Relaxed structures from a DFT study of Te on Se's site in free-standing monolayer GaSe

They can include metastable forms and reference structures, such as a clean host or a free molecule. Learned potentials proposed many of the starting structures, and made any amorphous part.

A slab (Ga72Se71Te, charge +2), relaxed in r2SCAN+rVV10:
144
Lattice="22.5035 0 0 -11.2517 19.4886 0 0 0 21" pbc="T T F"
Se 7.507 2.16 7.998
Se 11.254 2.164 7.995
Se 14.998 2.164 8.005
Se 5.63 5.409 8.024
Se 9.378 5.402 8.016
Se 13.133 5.405 7.999
Se 16.876 5.415 8.004
Se -3.744 8.661 7.992
Se 0.004 8.662 8.014
Se 3.75 8.666 8.003
Se 7.496 8.66 8.025
Se 11.254 8.655 8.043
Se 15.011 8.653 8.012
Se -5.622 11.904 8.027
Se -1.869 11.897 8.03
Se 1.883 11.9 8.012
Se 5.625 11.91 7.998
Se 9.373 11.916 8.022
Se 13.128 11.914 8.034
Se -7.501 15.164 8.01
Se -3.755 15.161 8.047
Se 3.76 15.153 8.02
Se 7.502 15.155 7.997
Se 11.254 15.161 8.001
Se -9.372 18.4 8.049
Se -5.627 18.411 8.012
Se -1.878 18.415 8.027
Se 1.88 18.41 8.025
Se 5.628 18.401 8.033
Se 3.759 2.159 8.07
Se 18.749 2.165 8.094
Se -1.878 5.418 8.086
Se 1.882 5.414 8.086
Se 0.006 15.154 8.055
Se 9.384 18.395 8.069
Se 0.006 2.157 8.176
Ga 7.493 0.009 9.18
Ga 11.254 0.014 9.171
Ga 15.004 0.009 9.179
Ga 5.66 3.248 9.185
Ga 9.382 3.231 9.168
Ga 13.12 3.243 9.168
Ga 1.917 3.257 9.24
Ga 16.838 3.265 9.183
Ga 20.606 3.263 9.237
Ga 0.004 6.523 9.202
Ga 3.781 6.522 9.184
Ga 7.51 6.491 9.169
Ga 11.26 6.47 9.162
Ga 14.998 6.486 9.169
Ga 18.72 6.52 9.184
Ga -5.614 9.73 9.167
Ga -1.877 9.726 9.181
Ga 1.881 9.74 9.181
Ga 13.144 9.74 9.16
Ga 5.617 9.755 9.168
Ga 9.368 9.75 9.161
Ga -7.494 13.004 9.166
Ga -3.745 12.983 9.169
Ga 0.014 12.971 9.172
Ga 3.758 12.984 9.172
Ga 7.487 12.998 9.168
Ga 11.246 13.006 9.168
Ga 1.898 16.246 9.172
Ga 5.639 16.226 9.179
Ga 9.373 16.203 9.185
Ga 13.125 16.22 9.185
Ga -5.641 16.255 9.179
Ga -1.875 16.255 9.171
Ga 11.264 19.434 9.242
Ga -7.489 19.47 9.204
Ga 7.493 19.465 9.2
Ga 7.499 0.007 11.613
Ga 11.255 0.014 11.606
Ga 14.999 0.008 11.613
Ga 5.684 3.249 11.617
Ga 9.389 3.232 11.601
Ga 13.113 3.244 11.6
Ga 16.814 3.267 11.617
Ga 0.004 6.531 11.638
Ga 3.795 6.542 11.618
Ga 7.515 6.493 11.605
Ga 11.26 6.472 11.599
Ga 14.993 6.489 11.602
Ga 18.706 6.54 11.616
Ga -5.619 9.736 11.601
Ga -1.879 9.731 11.613
Ga 1.882 9.745 11.613
Ga 9.37 9.75 11.6
Ga 13.143 9.739 11.6
Ga 5.621 9.761 11.601
Ga -7.491 12.997 11.602
Ga -3.744 12.984 11.608
Ga 0.014 12.973 11.609
Ga 3.757 12.984 11.606
Ga 7.484 12.992 11.601
Ga 11.246 13.001 11.604
Ga 1.896 16.245 11.609
Ga 5.635 16.222 11.613
Ga 9.363 16.181 11.616
Ga 13.135 16.199 11.616
Ga -5.637 16.251 11.614
Ga -1.874 16.254 11.61
Ga -7.482 19.466 11.637
Ga 7.487 19.461 11.637
Ga 1.966 3.286 11.683
Ga 20.557 3.293 11.683
Ga 11.263 19.38 11.681
Se 7.501 8.664 12.743
Se 11.254 8.655 12.717
Se -5.624 11.904 12.745
Se 9.373 11.91 12.744
Se 13.13 11.908 12.732
Se -3.749 15.157 12.737
Se 0.007 15.154 12.726
Se 3.827 2.157 12.783
Se 7.534 2.161 12.791
Se 11.255 2.166 12.778
Se 14.972 2.165 12.783
Se 18.681 2.162 12.754
Se 5.647 5.418 12.768
Se 9.385 5.405 12.752
Se 13.127 5.407 12.767
Se 16.86 5.424 12.785
Se -1.91 5.478 12.764
Se 1.913 5.473 12.765
Se -3.759 8.683 12.797
Se 0.004 8.685 12.795
Se 3.765 8.688 12.787
Se 15.006 8.657 12.754
Se -1.87 11.905 12.755
Se 1.884 11.908 12.772
Se 5.627 11.91 12.775
Se -7.489 15.14 12.779
Se 3.755 15.149 12.764
Se 7.491 15.132 12.792
Se 11.254 15.142 12.79
Se -9.335 18.342 12.803
Se 9.347 18.338 12.781
Se -5.606 18.399 12.797
Se -1.87 18.412 12.757
Se 1.873 18.407 12.758
Se 5.609 18.39 12.774
Te 0.006 2.157 13.008

A slab (Ga72Se71Te, charge +2), relaxed in r2SCAN+rVV10:
144
Lattice="22.5035 0 0 -11.2517 19.4886 0 0 0 21" pbc="T T F"
Se -5.622 11.91 7.944
Se 3.741 2.181 8.019
Se 7.5 2.177 7.997
Se 11.252 2.164 7.966
Se 14.999 2.156 7.982
Se 18.766 2.157 8.021
Se 1.886 5.397 8.014
Se 5.627 5.414 7.966
Se 9.374 5.417 7.956
Se 13.119 5.413 7.963
Se 16.871 5.409 8.025
Se -3.754 8.671 8.007
Se 0.005 8.656 8.032
Se 3.756 8.654 7.986
Se 7.503 8.654 7.967
Se 11.252 8.658 7.951
Se 14.998 8.665 7.954
Se -1.874 11.917 7.966
Se 1.874 11.915 7.986
Se 5.624 11.91 7.981
Se 9.375 11.905 7.983
Se 13.128 11.903 7.964
Se -7.501 15.151 8.015
Se -3.742 15.152 7.978
Se 0.005 15.158 7.956
Se 3.751 15.165 7.971
Se 7.497 15.165 7.978
Se 11.244 15.16 8.012
Se -9.392 18.42 8.046
Se -1.867 18.403 7.992
Se 1.881 18.403 7.966
Se 5.633 18.409 7.977
Se 9.381 18.416 7.999
Se 0.008 2.163 8.05
Se -1.866 5.395 8.063
Se -5.631 18.414 8.05
Ga 7.527 0.017 9.139
Ga 11.271 0.004 9.129
Ga 16.867 3.224 9.14
Ga 9.392 3.265 9.128
Ga 13.12 3.251 9.124
Ga -3.758 6.506 9.14
Ga 7.504 6.49 9.131
Ga 11.243 6.499 9.121
Ga 14.97 6.513 9.125
Ga 5.639 9.74 9.126
Ga 9.381 9.727 9.121
Ga 13.118 9.734 9.121
Ga -1.878 9.771 9.137
Ga 1.899 9.756 9.138
Ga 16.85 9.762 9.126
Ga -3.757 12.982 9.131
Ga -0.004 13.007 9.132
Ga 3.752 13.006 9.128
Ga 7.5 12.997 9.124
Ga 11.257 12.973 9.127
Ga 15.008 12.959 9.127
Ga -5.608 16.219 9.138
Ga -1.859 16.228 9.132
Ga 1.873 16.241 9.131
Ga 5.62 16.247 9.137
Ga 9.357 16.25 9.145
Ga 13.122 16.235 9.145
Ga 3.752 19.474 9.137
Ga 3.739 0.025 9.168
Ga 22.478 0 9.209
Ga 20.63 3.22 9.205
Ga 1.879 3.251 9.212
Ga 5.63 3.269 9.151
Ga 0.028 6.486 9.165
Ga 3.771 6.493 9.15
Ga 7.497 19.472 9.166
Ga 3.745 0.022 11.607
Ga 7.533 0.016 11.579
Ga 11.271 0.004 11.564
Ga 16.842 3.226 11.577
Ga 20.583 3.246 11.64
Ga 1.926 3.279 11.643
Ga 5.655 3.271 11.583
Ga 9.398 3.266 11.562
Ga 13.113 3.252 11.559
Ga 0.029 6.494 11.603
Ga 3.784 6.513 11.582
Ga 7.509 6.493 11.564
Ga 11.243 6.5 11.554
Ga 14.966 6.516 11.561
Ga 18.732 6.526 11.582
Ga 5.644 9.746 11.561
Ga 9.383 9.727 11.556
Ga 13.117 9.734 11.554
Ga -1.88 9.776 11.575
Ga 1.901 9.761 11.576
Ga 16.846 9.767 11.559
Ga -3.756 12.982 11.564
Ga -0.004 13.008 11.565
Ga 3.752 13.006 11.564
Ga 7.497 12.991 11.561
Ga 11.257 12.968 11.564
Ga 15.011 12.953 11.561
Ga -5.604 16.215 11.578
Ga -1.857 16.228 11.566
Ga 1.871 16.24 11.564
Ga 5.615 16.244 11.571
Ga 9.346 16.228 11.579
Ga 13.132 16.214 11.585
Ga 11.225 19.437 11.641
Ga 3.746 19.473 11.571
Ga 7.49 19.468 11.596
Se 7.529 2.178 12.719
Se 11.254 2.166 12.723
Se 14.972 2.157 12.721
Se 9.382 5.42 12.73
Se 13.114 5.415 12.718
Se 16.854 5.417 12.682
Se -1.897 5.451 12.712
Se -3.769 8.693 12.701
Se 0.005 8.68 12.699
Se 3.771 8.678 12.727
Se 7.509 8.659 12.72
Se 11.252 8.658 12.724
Se 14.992 8.669 12.728
Se -5.623 11.908 12.746
Se -1.875 11.926 12.735
Se 1.875 11.924 12.715
Se 5.626 11.91 12.708
Se 9.373 11.898 12.701
Se 13.129 11.895 12.72
Se -7.488 15.127 12.698
Se -3.734 15.146 12.725
Se 7.483 15.141 12.729
Se 11.242 15.14 12.703
Se 0.006 15.158 12.741
Se 3.745 15.161 12.727
Se -9.359 18.366 12.736
Se -5.61 18.401 12.686
Se -1.858 18.4 12.711
Se 1.874 18.4 12.732
Se 5.612 18.397 12.749
Se 3.808 2.179 12.766
Se 18.697 2.155 12.751
Se 5.646 5.426 12.754
Se 1.917 5.458 12.768
Se 9.343 18.359 12.777
Te 0.006 2.164 13.056

A slab (Ga72Se71Te, charge +1, net moment 1 μB), relaxed in r2SCAN+rVV10:
144
Lattice="22.5035 0 0 -11.2517 19.4886 0 0 0 21" pbc="T T F"
Se 7.505 2.163 8.002
Se 11.252 2.164 8.002
Se 14.999 2.163 8.001
Se 5.628 5.415 8.008
Se 9.375 5.411 8.005
Se 13.129 5.411 8.004
Se 16.876 5.415 8.005
Se -3.749 8.665 8
Se 0.001 8.662 8.018
Se 3.75 8.666 8.001
Se 7.498 8.662 8.006
Se 11.251 8.661 8.017
Se 15.006 8.661 8.007
Se -5.624 11.911 8.008
Se -1.875 11.906 8.017
Se 1.877 11.906 8.015
Se 5.625 11.911 8.003
Se 9.375 11.913 8.008
Se 13.128 11.913 8.01
Se -7.498 15.159 8.001
Se -3.754 15.161 8.018
Se 0.001 15.159 8.025
Se 3.754 15.16 8.013
Se 7.498 15.158 8.001
Se 11.252 15.158 8.005
Se -5.626 18.407 8.017
Se -1.878 18.41 8.015
Se 1.878 18.409 8.012
Se 5.625 18.406 8.019
Se 3.756 2.166 8.065
Se 18.748 2.167 8.068
Se -1.879 5.418 8.066
Se 1.879 5.417 8.067
Se -9.375 18.402 8.06
Se 9.377 18.401 8.063
Se 0.001 2.164 8.161
Ga 7.502 0.006 9.176
Ga 11.253 0.004 9.167
Ga 15 0.005 9.175
Ga 9.379 3.245 9.164
Ga 13.124 3.245 9.164
Ga 1.91 3.267 9.234
Ga 5.656 3.259 9.181
Ga 16.846 3.261 9.179
Ga 20.597 3.267 9.233
Ga 0.001 6.517 9.198
Ga 3.777 6.517 9.181
Ga 7.505 6.498 9.166
Ga 11.252 6.488 9.159
Ga 14.999 6.496 9.165
Ga 18.727 6.517 9.18
Ga -5.623 9.745 9.163
Ga -1.879 9.741 9.176
Ga 1.881 9.743 9.176
Ga 5.624 9.748 9.164
Ga 9.37 9.747 9.159
Ga 13.132 9.746 9.159
Ga -7.498 12.996 9.163
Ga -3.751 12.992 9.167
Ga 0.002 12.988 9.169
Ga 3.754 12.992 9.167
Ga 7.496 12.994 9.164
Ga 11.25 12.993 9.165
Ga -5.631 16.24 9.176
Ga -1.878 16.246 9.169
Ga 1.882 16.245 9.169
Ga 5.63 16.237 9.175
Ga 9.372 16.209 9.18
Ga 13.131 16.212 9.18
Ga 11.254 19.448 9.234
Ga -7.486 19.478 9.199
Ga 7.485 19.477 9.197
Ga 7.507 0.005 11.608
Ga 11.253 0.004 11.6
Ga 14.995 0.004 11.607
Ga 9.386 3.246 11.596
Ga 13.117 3.246 11.596
Ga 5.68 3.261 11.611
Ga 16.822 3.263 11.61
Ga 0.001 6.525 11.631
Ga 3.79 6.537 11.611
Ga 7.51 6.5 11.598
Ga 11.252 6.49 11.593
Ga 14.994 6.498 11.597
Ga 18.714 6.537 11.61
Ga -1.881 9.746 11.608
Ga 1.882 9.748 11.608
Ga 9.371 9.747 11.593
Ga 13.13 9.745 11.593
Ga -5.627 9.751 11.596
Ga 5.629 9.754 11.596
Ga -7.495 12.99 11.596
Ga -3.751 12.992 11.601
Ga 0.002 12.989 11.603
Ga 3.753 12.993 11.6
Ga 7.494 12.988 11.596
Ga 11.25 12.988 11.598
Ga -5.628 16.236 11.608
Ga -1.877 16.245 11.603
Ga 1.881 16.244 11.602
Ga 5.626 16.233 11.607
Ga 9.362 16.188 11.61
Ga 13.141 16.191 11.61
Ga -7.479 19.474 11.631
Ga 7.478 19.473 11.63
Ga 1.96 3.296 11.673
Ga 20.546 3.297 11.673
Ga 11.254 19.39 11.673
Se 11.251 8.661 12.735
Se 9.374 11.907 12.75
Se 13.129 11.907 12.747
Se 0.001 15.159 12.747
Se 3.822 2.164 12.775
Se 7.53 2.165 12.778
Se 11.252 2.166 12.761
Se 14.974 2.165 12.777
Se 18.681 2.164 12.77
Se 5.644 5.424 12.774
Se 9.381 5.413 12.754
Se 13.123 5.413 12.753
Se 16.861 5.424 12.775
Se -1.91 5.476 12.773
Se 1.91 5.476 12.773
Se -3.763 8.686 12.779
Se 0.001 8.685 12.781
Se 3.764 8.687 12.779
Se 7.503 8.666 12.753
Se 15.001 8.664 12.75
Se -5.626 11.91 12.755
Se -1.876 11.913 12.758
Se 1.878 11.914 12.76
Se 5.626 11.91 12.76
Se -7.487 15.136 12.778
Se 7.487 15.135 12.778
Se 11.252 15.14 12.776
Se -3.748 15.156 12.756
Se 3.748 15.155 12.761
Se -9.34 18.345 12.78
Se 9.341 18.345 12.775
Se -5.607 18.396 12.782
Se -1.87 18.407 12.76
Se 1.871 18.406 12.761
Se 5.606 18.395 12.778
Te 0 2.165 13

A slab (Ga72Se71Te, charge +1, net moment 1 μB), relaxed in r2SCAN+rVV10:
144
Lattice="22.5035 0 0 -11.2517 19.4886 0 0 0 21" pbc="T T F"
Se 3.744 2.176 8.019
Se 7.503 2.172 7.99
Se 11.252 2.164 7.969
Se 14.998 2.159 7.983
Se 18.761 2.161 8.021
Se -1.869 5.401 8.046
Se 1.882 5.404 8.015
Se 5.627 5.415 7.979
Se 9.375 5.415 7.969
Se 13.122 5.412 7.973
Se 16.873 5.41 8.014
Se -3.752 8.668 8.004
Se 0.005 8.658 8.018
Se 3.755 8.66 7.985
Se 7.502 8.659 7.972
Se 11.25 8.66 7.964
Se 14.998 8.664 7.971
Se -5.623 11.911 7.962
Se -1.873 11.915 7.978
Se 1.876 11.913 7.985
Se 5.625 11.911 7.976
Se 9.374 11.907 7.976
Se 13.126 11.906 7.971
Se -7.5 15.153 8.007
Se -3.744 15.155 7.985
Se 0.004 15.159 7.972
Se 3.751 15.162 7.979
Se 7.497 15.159 7.981
Se 11.246 15.157 8.003
Se -9.387 18.415 8.039
Se -5.629 18.412 8.031
Se -1.87 18.405 7.989
Se 1.878 18.404 7.975
Se 5.63 18.407 7.989
Se 9.379 18.411 8.01
Se 0.004 2.165 8.062
Ga 7.521 0.012 9.145
Ga 11.264 0.005 9.138
Ga 13.12 3.248 9.134
Ga 16.865 3.232 9.148
Ga 9.389 3.257 9.135
Ga -3.757 6.504 9.147
Ga 7.506 6.497 9.137
Ga 11.246 6.5 9.131
Ga 14.981 6.505 9.135
Ga 5.635 9.747 9.135
Ga 9.378 9.738 9.131
Ga 13.117 9.74 9.132
Ga -1.874 9.761 9.145
Ga 1.893 9.754 9.145
Ga 16.86 9.756 9.135
Ga -3.753 12.986 9.139
Ga 0.002 13.001 9.14
Ga 3.755 12.999 9.138
Ga 7.5 12.991 9.134
Ga 11.25 12.978 9.136
Ga 15.003 12.97 9.136
Ga -5.614 16.228 9.145
Ga -1.863 16.236 9.14
Ga 1.876 16.242 9.14
Ga 5.623 16.24 9.145
Ga 13.122 16.231 9.15
Ga 3.749 19.481 9.145
Ga 3.746 0.016 9.169
Ga 20.622 3.235 9.205
Ga 1.884 3.256 9.209
Ga 5.636 3.262 9.153
Ga 0.018 6.493 9.168
Ga 3.765 6.501 9.152
Ga 9.361 16.238 9.15
Ga 7.495 19.477 9.169
Ga 11.235 19.482 9.207
Ga 3.752 0.012 11.605
Ga 7.526 0.011 11.581
Ga 11.264 0.005 11.571
Ga 13.113 3.248 11.566
Ga 16.841 3.234 11.581
Ga 1.931 3.284 11.64
Ga 5.659 3.263 11.584
Ga 9.395 3.258 11.567
Ga 20.573 3.262 11.639
Ga 0.019 6.501 11.603
Ga 3.779 6.521 11.583
Ga 7.51 6.5 11.57
Ga 11.246 6.501 11.563
Ga 14.976 6.507 11.569
Ga 18.733 6.524 11.585
Ga 9.379 9.738 11.564
Ga 13.116 9.739 11.563
Ga -1.875 9.766 11.58
Ga 1.894 9.759 11.579
Ga 5.639 9.752 11.567
Ga 16.856 9.761 11.567
Ga -3.753 12.986 11.571
Ga 0.002 13.002 11.572
Ga 3.755 12.999 11.571
Ga 7.497 12.985 11.567
Ga 11.25 12.972 11.57
Ga 15.006 12.964 11.568
Ga -5.611 16.224 11.581
Ga -1.862 16.236 11.573
Ga 1.875 16.241 11.572
Ga 5.619 16.237 11.577
Ga 9.35 16.217 11.582
Ga 13.132 16.21 11.585
Ga 11.233 19.428 11.639
Ga 3.743 19.48 11.577
Ga 7.488 19.474 11.599
Se 7.529 2.173 12.733
Se 11.253 2.166 12.736
Se 14.974 2.16 12.736
Se 5.643 5.424 12.746
Se 9.382 5.418 12.732
Se 13.116 5.414 12.726
Se 16.859 5.418 12.707
Se -1.899 5.457 12.734
Se -3.765 8.689 12.718
Se 0.005 8.68 12.722
Se 3.768 8.682 12.737
Se 7.507 8.664 12.729
Se 11.25 8.66 12.731
Se 14.994 8.667 12.729
Se -5.625 11.91 12.744
Se -1.874 11.922 12.738
Se 1.877 11.921 12.73
Se 5.627 11.91 12.728
Se 9.373 11.902 12.724
Se 13.127 11.9 12.73
Se -7.489 15.131 12.716
Se 7.485 15.137 12.739
Se 11.245 15.14 12.721
Se -3.738 15.15 12.731
Se 0.004 15.159 12.741
Se 3.746 15.157 12.735
Se -9.354 18.362 12.743
Se -5.61 18.401 12.711
Se -1.862 18.403 12.727
Se 1.872 18.402 12.739
Se 5.611 18.396 12.749
Se 3.809 2.174 12.764
Se 18.695 2.158 12.757
Se 1.912 5.462 12.767
Se 9.343 18.356 12.77
Te 0.004 2.165 13.038

A slab (Ga72Se71Te), relaxed in r2SCAN+rVV10:
144
Lattice="22.5035 0 0 -11.2517 19.4886 0 0 0 21" pbc="T T F"
Se 3.744 2.168 8.024
Se 7.5 2.164 7.985
Se 11.253 2.164 7.977
Se 15.004 2.164 7.984
Se 18.762 2.168 8.02
Se -1.873 5.406 8.023
Se 1.873 5.406 8.024
Se 5.623 5.412 7.991
Se 9.376 5.413 7.976
Se 13.129 5.413 7.976
Se 16.881 5.412 7.99
Se -3.748 8.661 7.985
Se 0.001 8.654 8.002
Se 3.749 8.661 7.984
Se 7.5 8.661 7.976
Se 11.252 8.662 7.97
Se 15.004 8.661 7.975
Se -5.623 11.911 7.976
Se -1.874 11.908 7.985
Se 1.875 11.908 7.986
Se 5.624 11.911 7.976
Se 9.377 11.911 7.975
Se 13.128 11.912 7.975
Se -7.5 15.16 7.983
Se -3.751 15.16 7.985
Se 0.001 15.158 7.984
Se 3.752 15.16 7.986
Se 7.501 15.16 7.985
Se 11.252 15.162 7.99
Se -9.382 18.412 8.024
Se -5.632 18.41 8
Se -1.877 18.406 7.985
Se 1.878 18.406 7.986
Se 5.632 18.41 8
Se 9.383 18.411 8.023
Se 0 2.166 8.087
Ga 7.502 0.002 9.15
Ga 11.252 0.001 9.142
Ga 15.002 0.001 9.15
Ga 9.379 3.248 9.137
Ga 13.126 3.248 9.137
Ga 7.503 6.497 9.14
Ga 11.252 6.497 9.131
Ga 15.002 6.497 9.139
Ga -5.626 9.746 9.137
Ga 5.627 9.746 9.136
Ga 9.378 9.744 9.131
Ga 13.127 9.744 9.131
Ga -7.5 12.991 9.136
Ga -3.751 12.992 9.141
Ga 0 12.993 9.144
Ga 3.752 12.992 9.142
Ga 7.5 12.991 9.136
Ga 11.252 12.991 9.139
Ga -5.626 16.24 9.149
Ga -1.875 16.241 9.144
Ga 1.876 16.24 9.145
Ga 5.627 16.24 9.15
Ga 3.75 0.001 9.176
Ga 18.754 0.002 9.173
Ga 16.871 3.249 9.155
Ga 1.891 3.257 9.215
Ga 5.635 3.25 9.159
Ga 20.616 3.256 9.215
Ga -3.755 6.502 9.157
Ga 0 6.496 9.177
Ga 3.757 6.503 9.158
Ga -1.876 9.744 9.151
Ga 1.878 9.745 9.151
Ga -9.373 16.233 9.157
Ga 9.374 16.233 9.157
Ga 11.252 19.473 9.217
Ga 7.509 0.001 11.581
Ga 11.252 0 11.573
Ga 14.996 0.002 11.582
Ga 9.386 3.25 11.568
Ga 13.118 3.25 11.569
Ga 1.936 3.283 11.646
Ga 5.657 3.252 11.589
Ga 16.847 3.251 11.585
Ga 20.563 3.285 11.646
Ga 0 6.504 11.608
Ga 3.77 6.522 11.588
Ga 7.507 6.5 11.571
Ga 11.252 6.499 11.563
Ga 14.998 6.499 11.571
Ga 18.734 6.522 11.587
Ga -1.879 9.75 11.583
Ga 1.879 9.75 11.583
Ga 9.379 9.743 11.563
Ga 13.126 9.743 11.563
Ga -5.631 9.752 11.568
Ga 5.632 9.752 11.568
Ga -7.497 12.984 11.567
Ga -3.75 12.993 11.572
Ga 0 12.995 11.576
Ga 3.751 12.992 11.574
Ga 7.498 12.983 11.568
Ga 11.252 12.986 11.571
Ga -5.623 16.235 11.581
Ga -1.873 16.24 11.575
Ga 1.874 16.24 11.576
Ga 5.624 16.234 11.582
Ga 9.364 16.211 11.587
Ga 13.14 16.211 11.587
Ga 11.253 19.417 11.648
Ga -7.492 19.486 11.607
Ga 7.495 19.482 11.603
Se 7.526 2.166 12.744
Se 11.252 2.166 12.733
Se 14.978 2.167 12.743
Se 5.64 5.422 12.743
Se 9.383 5.416 12.727
Se 13.122 5.416 12.727
Se 16.865 5.42 12.742
Se -3.763 8.683 12.743
Se 0 8.678 12.749
Se 3.764 8.684 12.743
Se 7.506 8.666 12.727
Se 11.253 8.662 12.724
Se 14.999 8.665 12.727
Se -5.626 11.91 12.732
Se -1.876 11.916 12.737
Se 1.876 11.916 12.737
Se 5.626 11.91 12.733
Se 9.376 11.904 12.727
Se 13.129 11.904 12.726
Se -7.489 15.136 12.743
Se 7.489 15.135 12.743
Se 11.252 15.143 12.742
Se -3.746 15.155 12.736
Se 0 15.158 12.736
Se 3.746 15.155 12.737
Se -5.611 18.398 12.747
Se -1.87 18.404 12.737
Se 1.871 18.404 12.737
Se 5.613 18.398 12.747
Se 3.809 2.166 12.772
Se 18.694 2.164 12.768
Se -1.904 5.464 12.771
Se 1.906 5.464 12.769
Se -9.346 18.355 12.769
Se 9.347 18.355 12.77
Te 0 2.166 13.03

A slab (Ga72Se71Te), relaxed in r2SCAN+rVV10:
144
Lattice="22.5035 0 0 -11.2517 19.4886 0 0 0 21" pbc="T T F"
Se 3.749 2.169 8.019
Se 7.506 2.166 7.988
Se 11.256 2.166 7.984
Se 15.007 2.166 7.989
Se 18.764 2.17 8.021
Se -1.87 5.409 8.02
Se 1.878 5.41 8.019
Se 5.629 5.415 7.99
Se 9.381 5.416 7.983
Se 13.132 5.415 7.984
Se 16.883 5.415 7.992
Se -3.745 8.665 7.988
Se 0.004 8.658 8.002
Se 3.754 8.666 7.988
Se 7.505 8.664 7.983
Se 11.256 8.664 7.981
Se 15.007 8.664 7.984
Se -5.62 11.913 7.984
Se -1.87 11.911 7.992
Se 1.878 11.911 7.991
Se 5.629 11.914 7.984
Se 9.38 11.913 7.984
Se 13.131 11.913 7.984
Se -7.495 15.161 7.989
Se -3.747 15.162 7.992
Se 0.004 15.16 7.99
Se 3.756 15.161 7.992
Se 7.504 15.162 7.99
Se 11.256 15.162 7.992
Se -9.377 18.412 8.02
Se -5.627 18.411 8.002
Se -1.873 18.408 7.991
Se 1.881 18.408 7.992
Se 5.635 18.411 8.003
Se 9.386 18.413 8.021
Se 0.005 2.168 8.08
Ga 11.255 0.003 9.149
Ga 9.383 3.251 9.144
Ga 13.13 3.25 9.144
Ga 7.507 6.499 9.144
Ga 11.256 6.499 9.141
Ga 15.005 6.499 9.146
Ga -5.622 9.748 9.144
Ga 5.632 9.748 9.144
Ga 9.381 9.746 9.142
Ga 13.131 9.747 9.142
Ga -7.496 12.994 9.145
Ga -3.747 12.995 9.149
Ga 3.755 12.994 9.149
Ga 7.505 12.993 9.145
Ga 11.256 12.993 9.146
Ga 3.754 0.002 9.174
Ga 7.506 0.004 9.154
Ga 15.006 0.004 9.155
Ga 18.757 0.002 9.174
Ga 1.894 3.259 9.207
Ga 5.638 3.252 9.155
Ga 16.874 3.252 9.157
Ga 20.619 3.259 9.209
Ga -3.753 6.505 9.157
Ga 0.004 6.498 9.174
Ga 3.761 6.505 9.155
Ga -1.872 9.747 9.154
Ga 1.881 9.747 9.154
Ga 0.004 12.995 9.151
Ga -9.37 16.235 9.157
Ga -5.622 16.242 9.154
Ga -1.871 16.243 9.151
Ga 1.879 16.243 9.151
Ga 5.631 16.242 9.155
Ga 9.379 16.235 9.157
Ga 11.256 19.475 9.209
Ga 7.511 0.003 11.585
Ga 11.255 0.003 11.58
Ga 15.001 0.003 11.586
Ga 18.75 -0.002 11.605
Ga 1.942 3.287 11.638
Ga 5.661 3.253 11.586
Ga 9.389 3.252 11.575
Ga 13.123 3.252 11.576
Ga 16.851 3.254 11.587
Ga 20.57 3.287 11.64
Ga -3.766 6.524 11.587
Ga 0.003 6.506 11.604
Ga 3.772 6.524 11.586
Ga 7.511 6.502 11.576
Ga 11.256 6.501 11.573
Ga 15.001 6.502 11.577
Ga 9.382 9.745 11.573
Ga 13.13 9.746 11.573
Ga -5.627 9.753 11.576
Ga -1.874 9.752 11.585
Ga 1.882 9.751 11.585
Ga 5.635 9.753 11.575
Ga -7.494 12.987 11.576
Ga -3.747 12.995 11.58
Ga 0.004 12.997 11.582
Ga 3.755 12.994 11.58
Ga 7.502 12.987 11.576
Ga 11.256 12.988 11.578
Ga -9.36 16.214 11.587
Ga -5.619 16.238 11.586
Ga -1.869 16.242 11.582
Ga 1.878 16.242 11.582
Ga 5.627 16.238 11.586
Ga 9.369 16.215 11.587
Ga 11.256 19.419 11.64
Ga -7.491 19.486 11.605
Se 7.528 2.168 12.746
Se 11.256 2.168 12.74
Se 14.984 2.168 12.747
Se 5.641 5.422 12.742
Se 9.384 5.417 12.735
Se 13.126 5.418 12.735
Se 16.87 5.423 12.744
Se -3.758 8.684 12.747
Se 0.004 8.677 12.75
Se 3.766 8.683 12.746
Se 7.509 8.666 12.735
Se 11.256 8.664 12.734
Se 15.003 8.667 12.735
Se -5.622 11.912 12.74
Se -1.871 11.917 12.742
Se 1.88 11.916 12.743
Se 5.63 11.912 12.74
Se 9.38 11.907 12.735
Se 13.132 11.908 12.735
Se -7.486 15.14 12.747
Se 7.494 15.141 12.747
Se 11.256 15.146 12.745
Se -3.742 15.158 12.742
Se 0.004 15.16 12.743
Se 3.751 15.157 12.743
Se -1.867 18.406 12.743
Se 1.875 18.406 12.743
Se 3.811 2.168 12.766
Se 18.701 2.168 12.767
Se -1.901 5.465 12.767
Se 1.907 5.465 12.766
Se -9.344 18.358 12.768
Se -5.61 18.401 12.75
Se 5.618 18.401 12.751
Se 9.352 18.36 12.767
Te 0.006 2.168 13.019
